Relaxed structures from a DFT study of an adlayer of atomic P on Co/Si-terminated CoSi2(110)

They can include metastable forms and reference structures, such as a clean host or a free molecule. Learned potentials proposed many of the starting structures, and made any amorphous part.

A slab (Co30P9Si60), relaxed in rev-vdW-DF2 with the first 54 atoms held:
99
Lattice="11.3475 0 0 -3.7825 10.6985 0 0 0 22.5" pbc="T T F"
Co 0 0 6
Si 6.935 0.446 6
Si 9.456 1.337 6
Co 5.043 1.783 6
Si 0.63 2.229 6
Si 3.152 3.12 6
Co -1.261 3.566 6
Si 5.674 4.012 6
Si 8.195 4.904 6
Co 3.783 5.349 6
Si -0.63 5.795 6
Si 1.891 6.687 6
Co -2.522 7.132 6
Si 4.413 7.578 6
Si 6.935 8.47 6
Co 2.522 8.915 6
Si -1.891 9.361 6
Si 0.63 10.253 6
Si 1.261 0.446 7.891
Co 8.195 0.892 7.891
Si 3.783 1.337 7.891
Si 6.304 2.229 7.891
Co 1.891 2.675 7.891
Si 8.826 3.12 7.891
Si 0 4.012 7.891
Co 6.935 4.458 7.891
Si 2.522 4.904 7.891
Si 5.043 5.795 7.891
Co 0.63 6.241 7.891
Si 7.565 6.687 7.891
Si -1.261 7.578 7.891
Co 5.674 8.024 7.891
Si 1.261 8.47 7.891
Si 3.782 9.361 7.891
Co -0.63 9.807 7.891
Si 6.304 10.253 7.891
Co 0 0 9.783
Si 6.935 0.446 9.783
Si 9.456 1.337 9.783
Co 5.043 1.783 9.783
Si 0.63 2.229 9.783
Si 3.152 3.12 9.783
Co -1.261 3.566 9.783
Si 5.674 4.012 9.783
Si 8.195 4.904 9.783
Co 3.783 5.349 9.783
Si -0.63 5.795 9.783
Si 1.891 6.687 9.783
Co -2.522 7.132 9.783
Si 4.413 7.578 9.783
Si 6.935 8.47 9.783
Co 2.522 8.915 9.783
Si -1.891 9.361 9.783
Si 0.63 10.253 9.783
Si 3.747 1.329 11.614
Si -0.009 3.987 11.639
Si 6.279 10.233 11.588
Si 1.201 0.485 11.671
Co 8.236 0.904 11.731
Si 6.272 2.206 11.701
Co 1.923 2.692 11.662
Si 8.822 3.128 11.671
Co 6.932 4.441 11.712
Si 2.552 4.911 11.656
Si 5.054 5.751 11.657
Co 0.613 6.214 11.713
Si 7.561 6.677 11.678
Si -1.262 7.551 11.657
Co 5.679 8.032 11.663
Si 1.241 8.472 11.671
Si 3.751 9.388 11.656
Co -0.696 9.802 11.742
Si 4.375 7.54 13.339
Co 11.018 0.343 13.494
Si 6.769 0.396 13.474
Co 4.88 1.626 13.534
Si 0.696 2.344 13.521
Si 8.235 4.992 13.548
Si 1.961 6.662 13.464
Si 6.93 8.552 13.52
Si 3.102 3.225 13.608
Co 10.074 3.445 13.578
Si 5.63 3.852 13.58
Co 3.83 5.369 13.64
Si -0.644 5.666 13.556
Co -2.51 7.269 13.558
Co 2.534 8.856 13.626
Si -2.042 9.486 13.56
Si 0.551 10.131 13.614
Si 8.943 1.144 14.068
P 3.339 1.529 15.143
P 1.421 0.375 15.153
P -0.92 7.217 15.17
P 4.883 6.452 15.296
P 0.824 8.59 15.269
P 4.067 8.718 15.312
P 6.072 9.835 15.276
P 8.867 3.004 15.375
P 7.04 4.295 15.382

A slab (Co30P12Si60), relaxed in rev-vdW-DF2 with the first 54 atoms held:
102
Lattice="11.3475 0 0 -3.7825 10.6985 0 0 0 22.5" pbc="T T F"
Co 0 0 6
Si 6.935 0.446 6
Si 9.456 1.337 6
Co 5.043 1.783 6
Si 0.63 2.229 6
Si 3.152 3.12 6
Co -1.261 3.566 6
Si 5.674 4.012 6
Si 8.195 4.904 6
Co 3.783 5.349 6
Si -0.63 5.795 6
Si 1.891 6.687 6
Co -2.522 7.132 6
Si 4.413 7.578 6
Si 6.935 8.47 6
Co 2.522 8.915 6
Si -1.891 9.361 6
Si 0.63 10.253 6
Si 1.261 0.446 7.891
Co 8.195 0.892 7.891
Si 3.783 1.337 7.891
Si 6.304 2.229 7.891
Co 1.891 2.675 7.891
Si 8.826 3.12 7.891
Si 0 4.012 7.891
Co 6.935 4.458 7.891
Si 2.522 4.904 7.891
Si 5.043 5.795 7.891
Co 0.63 6.241 7.891
Si 7.565 6.687 7.891
Si -1.261 7.578 7.891
Co 5.674 8.024 7.891
Si 1.261 8.47 7.891
Si 3.782 9.361 7.891
Co -0.63 9.807 7.891
Si 6.304 10.253 7.891
Co 0 0 9.783
Si 6.935 0.446 9.783
Si 9.456 1.337 9.783
Co 5.043 1.783 9.783
Si 0.63 2.229 9.783
Si 3.152 3.12 9.783
Co -1.261 3.566 9.783
Si 5.674 4.012 9.783
Si 8.195 4.904 9.783
Co 3.783 5.349 9.783
Si -0.63 5.795 9.783
Si 1.891 6.687 9.783
Co -2.522 7.132 9.783
Si 4.413 7.578 9.783
Si 6.935 8.47 9.783
Co 2.522 8.915 9.783
Si -1.891 9.361 9.783
Si 0.63 10.253 9.783
Si 0.023 4.03 11.612
Si 5.082 5.766 11.617
Si 7.572 6.632 11.631
Si 3.763 9.415 11.63
Si 1.216 0.454 11.712
Si 3.795 1.333 11.679
Si 6.243 2.198 11.707
Co 1.913 2.671 11.725
Si 8.906 3.116 11.674
Co 6.952 4.399 11.69
Si 2.551 4.915 11.667
Co 0.651 6.27 11.704
Si -1.302 7.543 11.684
Co 5.669 8.017 11.659
Si 1.285 8.481 11.675
Co -0.654 9.786 11.742
Si 6.301 10.281 11.658
Co 8.192 0.923 11.761
Si 4.314 7.631 13.333
Si 6.978 8.438 13.373
Si 3.165 3.285 13.518
Co -1.151 3.619 13.536
Si 5.725 4.011 13.526
Si 8.262 4.786 13.505
Si -0.67 5.811 13.503
Si 1.948 6.654 13.525
Si -1.952 9.28 13.535
Si 0.655 10.236 13.504
Si 6.888 0.518 13.598
Si 9.463 1.341 13.62
Si 0.658 2.227 13.592
Co 3.93 5.421 13.609
Co 4.932 1.828 13.7
Co 8.711 6.976 13.663
Co 2.534 9.025 13.655
Co 7.495 10.6 13.7
P -1.104 7.902 15.195
P 1.136 7.933 15.218
P 1.211 0.893 15.345
P 9.206 2.93 15.343
P 4.912 6.499 15.322
P 4.159 8.81 15.337
P 3.378 0.447 15.409
P 7.089 7.216 15.385
P 6.337 9.544 15.392
P 6.267 1.813 15.568
P 7.143 3.888 15.56
P 4.053 2.51 15.691

A slab (Co30P12Si60), relaxed in rev-vdW-DF2 with the first 54 atoms held:
102
Lattice="11.3475 0 0 -3.7825 10.6985 0 0 0 22.5" pbc="T T F"
Co 0 0 6
Si 6.935 0.446 6
Si 9.456 1.337 6
Co 5.043 1.783 6
Si 0.63 2.229 6
Si 3.152 3.12 6
Co -1.261 3.566 6
Si 5.674 4.012 6
Si 8.195 4.904 6
Co 3.783 5.349 6
Si -0.63 5.795 6
Si 1.891 6.687 6
Co -2.522 7.132 6
Si 4.413 7.578 6
Si 6.935 8.47 6
Co 2.522 8.915 6
Si -1.891 9.361 6
Si 0.63 10.253 6
Si 1.261 0.446 7.891
Co 8.195 0.892 7.891
Si 3.783 1.337 7.891
Si 6.304 2.229 7.891
Co 1.891 2.675 7.891
Si 8.826 3.12 7.891
Si 0 4.012 7.891
Co 6.935 4.458 7.891
Si 2.522 4.904 7.891
Si 5.043 5.795 7.891
Co 0.63 6.241 7.891
Si 7.565 6.687 7.891
Si -1.261 7.578 7.891
Co 5.674 8.024 7.891
Si 1.261 8.47 7.891
Si 3.782 9.361 7.891
Co -0.63 9.807 7.891
Si 6.304 10.253 7.891
Co 0 0 9.783
Si 6.935 0.446 9.783
Si 9.456 1.337 9.783
Co 5.043 1.783 9.783
Si 0.63 2.229 9.783
Si 3.152 3.12 9.783
Co -1.261 3.566 9.783
Si 5.674 4.012 9.783
Si 8.195 4.904 9.783
Co 3.783 5.349 9.783
Si -0.63 5.795 9.783
Si 1.891 6.687 9.783
Co -2.522 7.132 9.783
Si 4.413 7.578 9.783
Si 6.935 8.47 9.783
Co 2.522 8.915 9.783
Si -1.891 9.361 9.783
Si 0.63 10.253 9.783
Si 1.263 0.462 11.645
Si 3.786 1.33 11.639
Si 6.322 2.218 11.64
Si 8.825 3.118 11.638
Si 1.241 8.452 11.628
Co 8.211 0.884 11.705
Co 1.907 2.699 11.71
Si -0.017 4.007 11.654
Co 6.941 4.46 11.704
Si 2.526 4.93 11.665
Si 5.033 5.796 11.674
Co 0.583 6.238 11.728
Si 7.558 6.687 11.657
Si -1.32 7.574 11.705
Co 5.68 8.028 11.68
Si 3.774 9.357 11.661
Co -0.633 9.791 11.718
Si 6.338 10.269 11.671
Si 6.88 0.452 13.503
Co 5 1.977 13.524
Co 10.133 3.347 13.544
Si 8.236 4.8 13.541
Si 4.29 7.693 13.476
Si 6.952 8.487 13.477
Co 2.377 9.002 13.536
Si 9.421 1.2 13.604
Si 0.699 2.21 13.572
Si 3.11 3.175 13.589
Si 5.706 4.085 13.562
Co 3.753 5.5 13.614
Si -0.695 5.749 13.558
Si 1.831 6.665 13.575
Si -1.831 9.327 13.599
Si 0.585 10.348 13.563
Co -3.656 10.605 13.6
Co 8.729 7.01 13.692
P 3.669 1.079 15.201
P 6.624 1.984 15.179
P 8.483 3.216 15.183
P 0.106 4.327 15.178
P 2.31 4.659 15.208
P 1.091 8.135 15.154
P 1.447 0.834 15.251
P 5.374 5.45 15.306
P -1.113 7.987 15.285
P 7.092 6.889 15.356
P 5.33 8.443 15.42
P 6.226 10.505 15.351

A slab (Co30P12Si60), relaxed in rev-vdW-DF2 with the first 54 atoms held:
102
Lattice="11.3475 0 0 -3.7825 10.6985 0 0 0 22.5" pbc="T T F"
Co 0 0 6
Si 6.935 0.446 6
Si 9.456 1.337 6
Co 5.043 1.783 6
Si 0.63 2.229 6
Si 3.152 3.12 6
Co -1.261 3.566 6
Si 5.674 4.012 6
Si 8.195 4.904 6
Co 3.783 5.349 6
Si -0.63 5.795 6
Si 1.891 6.687 6
Co -2.522 7.132 6
Si 4.413 7.578 6
Si 6.935 8.47 6
Co 2.522 8.915 6
Si -1.891 9.361 6
Si 0.63 10.253 6
Si 1.261 0.446 7.891
Co 8.195 0.892 7.891
Si 3.783 1.337 7.891
Si 6.304 2.229 7.891
Co 1.891 2.675 7.891
Si 8.826 3.12 7.891
Si 0 4.012 7.891
Co 6.935 4.458 7.891
Si 2.522 4.904 7.891
Si 5.043 5.795 7.891
Co 0.63 6.241 7.891
Si 7.565 6.687 7.891
Si -1.261 7.578 7.891
Co 5.674 8.024 7.891
Si 1.261 8.47 7.891
Si 3.782 9.361 7.891
Co -0.63 9.807 7.891
Si 6.304 10.253 7.891
Co 0 0 9.783
Si 6.935 0.446 9.783
Si 9.456 1.337 9.783
Co 5.043 1.783 9.783
Si 0.63 2.229 9.783
Si 3.152 3.12 9.783
Co -1.261 3.566 9.783
Si 5.674 4.012 9.783
Si 8.195 4.904 9.783
Co 3.783 5.349 9.783
Si -0.63 5.795 9.783
Si 1.891 6.687 9.783
Co -2.522 7.132 9.783
Si 4.413 7.578 9.783
Si 6.935 8.47 9.783
Co 2.522 8.915 9.783
Si -1.891 9.361 9.783
Si 0.63 10.253 9.783
Si 3.779 1.352 11.648
Si 8.813 3.098 11.623
Si 1.231 8.454 11.632
Si 6.292 10.278 11.63
Si 1.272 0.465 11.655
Co 8.162 0.867 11.74
Si 6.281 2.212 11.679
Co 1.924 2.716 11.668
Si 0 3.999 11.665
Co 6.959 4.454 11.703
Si 2.556 4.957 11.66
Si 5.055 5.791 11.654
Co 0.61 6.235 11.724
Si 7.553 6.709 11.663
Si -1.305 7.548 11.719
Co 5.648 8.054 11.698
Si 3.709 9.333 11.709
Co -0.629 9.794 11.683
Si 0.567 2.209 13.423
Si 3.173 3.229 13.466
Co 10.034 3.476 13.518
Si -0.678 5.721 13.539
Si 4.288 7.654 13.509
Si 6.886 8.521 13.514
Si -1.959 9.374 13.485
Si 0.573 10.34 13.489
Co 7.545 10.679 13.514
Si 6.853 0.364 13.565
Si 9.358 1.296 13.622
Co 4.966 1.852 13.633
Si 5.756 3.999 13.582
Si 8.188 4.92 13.558
Co 3.894 5.401 13.61
Si 1.889 6.558 13.573
Co 8.702 7.163 13.699
Co 2.282 8.841 13.657
P 8.518 3.236 15.151
P 6.699 1.908 15.255
P 2.441 5.022 15.321
P 5.452 5.394 15.346
P -0.907 7.097 15.328
P 0.781 8.604 15.308
P 6.285 10.506 15.297
P 3.624 1.584 15.446
P 1.627 2.835 15.399
P 7.131 6.922 15.389
P 5.324 8.457 15.471
P -0.993 10.149 15.483

A slab (Co30P12Si60), relaxed in rev-vdW-DF2 with the first 54 atoms held:
102
Lattice="11.3475 0 0 -3.7825 10.6985 0 0 0 22.5" pbc="T T F"
Co 0 0 6
Si 6.935 0.446 6
Si 9.456 1.337 6
Co 5.043 1.783 6
Si 0.63 2.229 6
Si 3.152 3.12 6
Co -1.261 3.566 6
Si 5.674 4.012 6
Si 8.195 4.904 6
Co 3.783 5.349 6
Si -0.63 5.795 6
Si 1.891 6.687 6
Co -2.522 7.132 6
Si 4.413 7.578 6
Si 6.935 8.47 6
Co 2.522 8.915 6
Si -1.891 9.361 6
Si 0.63 10.253 6
Si 1.261 0.446 7.891
Co 8.195 0.892 7.891
Si 3.783 1.337 7.891
Si 6.304 2.229 7.891
Co 1.891 2.675 7.891
Si 8.826 3.12 7.891
Si 0 4.012 7.891
Co 6.935 4.458 7.891
Si 2.522 4.904 7.891
Si 5.043 5.795 7.891
Co 0.63 6.241 7.891
Si 7.565 6.687 7.891
Si -1.261 7.578 7.891
Co 5.674 8.024 7.891
Si 1.261 8.47 7.891
Si 3.782 9.361 7.891
Co -0.63 9.807 7.891
Si 6.304 10.253 7.891
Co 0 0 9.783
Si 6.935 0.446 9.783
Si 9.456 1.337 9.783
Co 5.043 1.783 9.783
Si 0.63 2.229 9.783
Si 3.152 3.12 9.783
Co -1.261 3.566 9.783
Si 5.674 4.012 9.783
Si 8.195 4.904 9.783
Co 3.783 5.349 9.783
Si -0.63 5.795 9.783
Si 1.891 6.687 9.783
Co -2.522 7.132 9.783
Si 4.413 7.578 9.783
Si 6.935 8.47 9.783
Co 2.522 8.915 9.783
Si -1.891 9.361 9.783
Si 0.63 10.253 9.783
Si 6.285 2.219 11.644
Si 8.792 3.139 11.615
Si 6.325 10.228 11.634
Si 1.228 0.442 11.701
Co 8.197 0.869 11.679
Si 3.784 1.349 11.661
Si -0.044 4.049 11.693
Co 6.899 4.449 11.732
Si 2.531 4.917 11.67
Si 4.995 5.812 11.693
Co 0.633 6.243 11.656
Si 7.586 6.679 11.655
Si -1.266 7.559 11.672
Co 5.697 8.021 11.71
Si 1.285 8.449 11.658
Si 3.78 9.315 11.651
Co -0.621 9.817 11.704
Co 1.893 2.68 11.756
Si 6.887 0.41 13.373
Si 9.498 1.365 13.364
Si 0.705 10.252 13.401
Si 0.512 2.296 13.473
Si 5.587 3.973 13.506
Si -0.683 5.784 13.533
Si 1.846 6.701 13.517
Si 6.975 8.499 13.517
Si -1.946 9.361 13.476
Si 3.165 3.1 13.598
Co 9.929 3.585 13.6
Si 8.1 4.928 13.609
Co 3.702 5.435 13.584
Co 8.793 7.177 13.551
Si 4.435 7.605 13.551
Co 5.048 1.759 13.662
Co 2.531 8.893 13.658
Co 7.447 10.687 13.661
P 8.972 2.47 15.348
P 7.632 6.452 15.301
P 6.777 1.628 15.381
P 2.688 4.497 15.388
P 4.062 0.631 15.487
P 10.105 0.369 15.611
P 0.76 1.371 15.567
P 4.9 4.83 15.551
P 5.488 7.021 15.583
P 3.426 9.947 15.563
P -1.695 10.247 15.569
P 1.358 9.236 15.654

A slab (Co30P15Si60), relaxed in rev-vdW-DF2 with the first 54 atoms held:
105
Lattice="11.3475 0 0 -3.7825 10.6985 0 0 0 22.5" pbc="T T F"
Co 0 0 6
Si 6.935 0.446 6
Si 9.456 1.337 6
Co 5.043 1.783 6
Si 0.63 2.229 6
Si 3.152 3.12 6
Co -1.261 3.566 6
Si 5.674 4.012 6
Si 8.195 4.904 6
Co 3.783 5.349 6
Si -0.63 5.795 6
Si 1.891 6.687 6
Co -2.522 7.132 6
Si 4.413 7.578 6
Si 6.935 8.47 6
Co 2.522 8.915 6
Si -1.891 9.361 6
Si 0.63 10.253 6
Si 1.261 0.446 7.891
Co 8.195 0.892 7.891
Si 3.783 1.337 7.891
Si 6.304 2.229 7.891
Co 1.891 2.675 7.891
Si 8.826 3.12 7.891
Si 0 4.012 7.891
Co 6.935 4.458 7.891
Si 2.522 4.904 7.891
Si 5.043 5.795 7.891
Co 0.63 6.241 7.891
Si 7.565 6.687 7.891
Si -1.261 7.578 7.891
Co 5.674 8.024 7.891
Si 1.261 8.47 7.891
Si 3.782 9.361 7.891
Co -0.63 9.807 7.891
Si 6.304 10.253 7.891
Co 0 0 9.783
Si 6.935 0.446 9.783
Si 9.456 1.337 9.783
Co 5.043 1.783 9.783
Si 0.63 2.229 9.783
Si 3.152 3.12 9.783
Co -1.261 3.566 9.783
Si 5.674 4.012 9.783
Si 8.195 4.904 9.783
Co 3.783 5.349 9.783
Si -0.63 5.795 9.783
Si 1.891 6.687 9.783
Co -2.522 7.132 9.783
Si 4.413 7.578 9.783
Si 6.935 8.47 9.783
Co 2.522 8.915 9.783
Si -1.891 9.361 9.783
Si 0.63 10.253 9.783
Si 3.802 1.351 11.64
Si 6.305 2.228 11.619
Si 8.776 3.107 11.566
Si -0.017 4.025 11.638
Si 2.516 4.895 11.621
Si 6.335 10.245 11.628
Si 1.252 0.437 11.681
Co 8.189 0.84 11.675
Co 1.895 2.674 11.711
Co 6.927 4.481 11.7
Si 5.006 5.797 11.682
Co 0.616 6.256 11.73
Si 7.595 6.728 11.71
Si -1.294 7.569 11.701
Si 1.302 8.474 11.707
Si 3.761 9.31 11.675
Co -0.611 9.8 11.714
Co 5.675 8.031 11.766
Si 9.498 1.336 13.342
Si 6.908 0.413 13.402
Si 0.499 2.328 13.416
Si 5.613 3.997 13.437
Si 3.151 3.026 13.522
Co 9.92 3.542 13.495
Si 8.195 4.959 13.471
Si -0.684 5.694 13.499
Si 1.899 6.657 13.498
Si 7.008 8.584 13.493
Si -1.885 9.422 13.549
Si 0.671 10.303 13.462
Co 11.32 0.069 13.642
Co 5.129 1.782 13.607
Co 3.686 5.275 13.572
Si 4.388 7.524 13.56
Co -2.535 7.23 13.721
Co 2.583 8.93 13.78
P 8.927 2.494 15.294
P 3.653 1.68 15.354
P 6.709 1.732 15.364
P -1.034 6.764 15.441
P 10.02 0.397 15.549
P 2.883 4.542 15.49
P 5.082 4.941 15.533
P -1.633 10.652 15.517
P 0.587 1.547 15.581
P 8.276 5.822 15.611
P 1.973 7.474 15.581
P 1.17 9.519 15.625
P 5.141 7.179 15.722
P 7.287 7.827 15.702
P 3.332 10.126 15.673

A slab (Co30P15Si60), relaxed in rev-vdW-DF2 with the first 54 atoms held:
105
Lattice="11.3475 0 0 -3.7825 10.6985 0 0 0 22.5" pbc="T T F"
Co 0 0 6
Si 6.935 0.446 6
Si 9.456 1.337 6
Co 5.043 1.783 6
Si 0.63 2.229 6
Si 3.152 3.12 6
Co -1.261 3.566 6
Si 5.674 4.012 6
Si 8.195 4.904 6
Co 3.783 5.349 6
Si -0.63 5.795 6
Si 1.891 6.687 6
Co -2.522 7.132 6
Si 4.413 7.578 6
Si 6.935 8.47 6
Co 2.522 8.915 6
Si -1.891 9.361 6
Si 0.63 10.253 6
Si 1.261 0.446 7.891
Co 8.195 0.892 7.891
Si 3.783 1.337 7.891
Si 6.304 2.229 7.891
Co 1.891 2.675 7.891
Si 8.826 3.12 7.891
Si 0 4.012 7.891
Co 6.935 4.458 7.891
Si 2.522 4.904 7.891
Si 5.043 5.795 7.891
Co 0.63 6.241 7.891
Si 7.565 6.687 7.891
Si -1.261 7.578 7.891
Co 5.674 8.024 7.891
Si 1.261 8.47 7.891
Si 3.782 9.361 7.891
Co -0.63 9.807 7.891
Si 6.304 10.253 7.891
Co 0 0 9.783
Si 6.935 0.446 9.783
Si 9.456 1.337 9.783
Co 5.043 1.783 9.783
Si 0.63 2.229 9.783
Si 3.152 3.12 9.783
Co -1.261 3.566 9.783
Si 5.674 4.012 9.783
Si 8.195 4.904 9.783
Co 3.783 5.349 9.783
Si -0.63 5.795 9.783
Si 1.891 6.687 9.783
Co -2.522 7.132 9.783
Si 4.413 7.578 9.783
Si 6.935 8.47 9.783
Co 2.522 8.915 9.783
Si -1.891 9.361 9.783
Si 0.63 10.253 9.783
Si 8.828 3.119 11.625
Si 0 4.01 11.624
Si 1.277 8.46 11.642
Si 3.769 9.331 11.649
Si 6.312 10.292 11.65
Si 1.231 0.465 11.653
Co 8.181 0.881 11.721
Si 3.823 1.335 11.682
Si 6.279 2.199 11.678
Co 1.918 2.664 11.72
Co 6.923 4.454 11.734
Si 2.538 4.919 11.657
Si 5.02 5.808 11.652
Co 0.616 6.246 11.725
Si 7.585 6.694 11.656
Si -1.282 7.572 11.659
Co 5.697 8.041 11.72
Co -0.641 9.813 11.716
Si 6.961 8.591 13.436
Si -1.959 9.456 13.441
Si 6.958 0.301 13.512
Si 9.421 1.452 13.493
Si 0.554 2.338 13.47
Si 3.185 3.087 13.514
Si 5.642 3.915 13.49
Si 8.234 4.979 13.465
Si -0.677 5.806 13.489
Si 4.445 7.494 13.546
Si 0.705 10.113 13.499
Co 10.019 3.702 13.552
Co 3.857 5.199 13.603
Si 1.936 6.597 13.553
Co 2.583 8.737 13.592
Co -0.045 0.172 13.746
Co -2.573 7.316 13.73
Co 5.082 1.601 13.769
P 0.345 3.775 15.203
P 2.174 5.097 15.234
P 8.756 2.676 15.285
P 7.376 6.008 15.291
P 5.128 6.239 15.312
P -0.69 7.131 15.335
P 0.948 8.724 15.299
P 6.156 9.57 15.342
P 3.858 9.748 15.292
P 6.485 2.886 15.353
P -1.957 10.656 15.429
P 3.21 1.822 15.483
P -0.268 0.768 15.871
P 5.313 1.008 15.888
P 8.586 7.801 15.917

A slab (Co30P15Si60), relaxed in rev-vdW-DF2 with the first 54 atoms held:
105
Lattice="11.3475 0 0 -3.7825 10.6985 0 0 0 22.5" pbc="T T F"
Co 0 0 6
Si 6.935 0.446 6
Si 9.456 1.337 6
Co 5.043 1.783 6
Si 0.63 2.229 6
Si 3.152 3.12 6
Co -1.261 3.566 6
Si 5.674 4.012 6
Si 8.195 4.904 6
Co 3.783 5.349 6
Si -0.63 5.795 6
Si 1.891 6.687 6
Co -2.522 7.132 6
Si 4.413 7.578 6
Si 6.935 8.47 6
Co 2.522 8.915 6
Si -1.891 9.361 6
Si 0.63 10.253 6
Si 1.261 0.446 7.891
Co 8.195 0.892 7.891
Si 3.783 1.337 7.891
Si 6.304 2.229 7.891
Co 1.891 2.675 7.891
Si 8.826 3.12 7.891
Si 0 4.012 7.891
Co 6.935 4.458 7.891
Si 2.522 4.904 7.891
Si 5.043 5.795 7.891
Co 0.63 6.241 7.891
Si 7.565 6.687 7.891
Si -1.261 7.578 7.891
Co 5.674 8.024 7.891
Si 1.261 8.47 7.891
Si 3.782 9.361 7.891
Co -0.63 9.807 7.891
Si 6.304 10.253 7.891
Co 0 0 9.783
Si 6.935 0.446 9.783
Si 9.456 1.337 9.783
Co 5.043 1.783 9.783
Si 0.63 2.229 9.783
Si 3.152 3.12 9.783
Co -1.261 3.566 9.783
Si 5.674 4.012 9.783
Si 8.195 4.904 9.783
Co 3.783 5.349 9.783
Si -0.63 5.795 9.783
Si 1.891 6.687 9.783
Co -2.522 7.132 9.783
Si 4.413 7.578 9.783
Si 6.935 8.47 9.783
Co 2.522 8.915 9.783
Si -1.891 9.361 9.783
Si 0.63 10.253 9.783
Si 2.525 4.917 11.633
Si 5.035 5.811 11.635
Si 7.563 6.671 11.618
Si -1.252 7.58 11.615
Si 6.322 10.24 11.645
Si 1.25 0.413 11.653
Co 8.196 0.906 11.74
Si 3.809 1.364 11.683
Si 6.262 2.223 11.68
Co 1.879 2.662 11.729
Si 8.856 3.132 11.664
Si -0.023 4.003 11.66
Co 6.932 4.427 11.723
Co 0.627 6.227 11.724
Co 5.671 8.037 11.714
Si 1.29 8.474 11.664
Si 3.758 9.348 11.662
Co -0.61 9.834 11.719
Si 9.551 1.258 13.448
Si 6.865 0.518 13.5
Si 0.622 2.119 13.45
Si 3.123 3.273 13.503
Si 5.577 4.128 13.496
Si 8.228 4.86 13.486
Si -0.65 5.734 13.485
Si 1.871 6.795 13.547
Co -2.463 6.965 13.524
Si 7.006 8.36 13.479
Si -1.882 9.223 13.46
Si 0.629 10.298 13.526
Co 3.707 5.527 13.555
Si 4.415 7.661 13.575
Co 2.487 9.098 13.625
Co -3.71 10.542 13.738
Co 4.967 1.936 13.804
Co 10.135 3.394 13.775
P 5.371 5.632 15.198
P 7.245 6.902 15.196
P -1.146 7.971 15.192
P 1.11 8.103 15.241
P 2.436 4.524 15.289
P 4.12 9.077 15.327
P 5.762 10.657 15.319
P 1.38 1.178 15.437
P 0.157 4.715 15.355
P 3.633 0.601 15.496
P 6.863 1.757 15.483
P 8.204 3.635 15.462
P 4.753 2.558 15.911
P 10.302 2.882 15.935
P -3.505 9.925 15.871

A slab (Co30P15Si60), relaxed in rev-vdW-DF2 with the first 54 atoms held:
105
Lattice="11.3475 0 0 -3.7825 10.6985 0 0 0 22.5" pbc="T T F"
Co 0 0 6
Si 6.935 0.446 6
Si 9.456 1.337 6
Co 5.043 1.783 6
Si 0.63 2.229 6
Si 3.152 3.12 6
Co -1.261 3.566 6
Si 5.674 4.012 6
Si 8.195 4.904 6
Co 3.783 5.349 6
Si -0.63 5.795 6
Si 1.891 6.687 6
Co -2.522 7.132 6
Si 4.413 7.578 6
Si 6.935 8.47 6
Co 2.522 8.915 6
Si -1.891 9.361 6
Si 0.63 10.253 6
Si 1.261 0.446 7.891
Co 8.195 0.892 7.891
Si 3.783 1.337 7.891
Si 6.304 2.229 7.891
Co 1.891 2.675 7.891
Si 8.826 3.12 7.891
Si 0 4.012 7.891
Co 6.935 4.458 7.891
Si 2.522 4.904 7.891
Si 5.043 5.795 7.891
Co 0.63 6.241 7.891
Si 7.565 6.687 7.891
Si -1.261 7.578 7.891
Co 5.674 8.024 7.891
Si 1.261 8.47 7.891
Si 3.782 9.361 7.891
Co -0.63 9.807 7.891
Si 6.304 10.253 7.891
Co 0 0 9.783
Si 6.935 0.446 9.783
Si 9.456 1.337 9.783
Co 5.043 1.783 9.783
Si 0.63 2.229 9.783
Si 3.152 3.12 9.783
Co -1.261 3.566 9.783
Si 5.674 4.012 9.783
Si 8.195 4.904 9.783
Co 3.783 5.349 9.783
Si -0.63 5.795 9.783
Si 1.891 6.687 9.783
Co -2.522 7.132 9.783
Si 4.413 7.578 9.783
Si 6.935 8.47 9.783
Co 2.522 8.915 9.783
Si -1.891 9.361 9.783
Si 0.63 10.253 9.783
Si 3.772 1.311 11.64
Si 7.575 6.652 11.622
Si 3.767 9.416 11.648
Si 6.273 10.262 11.609
Si 1.267 0.42 11.657
Co 8.199 0.929 11.716
Si 6.263 2.209 11.713
Co 1.875 2.678 11.698
Si 8.869 3.14 11.704
Si -0.014 4.023 11.685
Co 6.934 4.436 11.712
Si 2.515 4.934 11.652
Si 5.029 5.771 11.656
Co 0.635 6.276 11.726
Si -1.292 7.548 11.698
Co 5.66 8.009 11.67
Si 1.296 8.5 11.697
Co -0.62 9.764 11.7
Si 7.002 8.425 13.344
Si 3.185 3.2 13.388
Si 4.342 7.596 13.378
Si 9.549 1.368 13.521
Si 0.605 2.101 13.497
Si 5.636 4.025 13.505
Si 8.223 4.866 13.489
Si -0.609 5.832 13.549
Si 1.911 6.751 13.526
Si -1.94 9.348 13.485
Si 0.627 10.273 13.524
Co 7.497 10.594 13.536
Si 6.89 0.577 13.574
Co 4.939 1.788 13.661
Co -1.222 3.664 13.71
Co 3.768 5.409 13.668
Co 8.786 7.05 13.694
Co 2.554 9.014 13.674
P 6.45 9.628 15.314
P 8.251 1.114 15.396
P 0.529 3.326 15.351
P 2.615 4.31 15.393
P 4.918 6.551 15.413
P 7.097 7.28 15.385
P 4.246 8.887 15.375
P 8.742 3.293 15.515
P -1.368 7.539 15.506
P 1.362 8.714 15.526
P -0.75 9.767 15.498
P 3.5 2.173 15.576
P 6.684 4.263 15.615
P 0.675 6.523 15.592
P 5.681 2.208 15.752
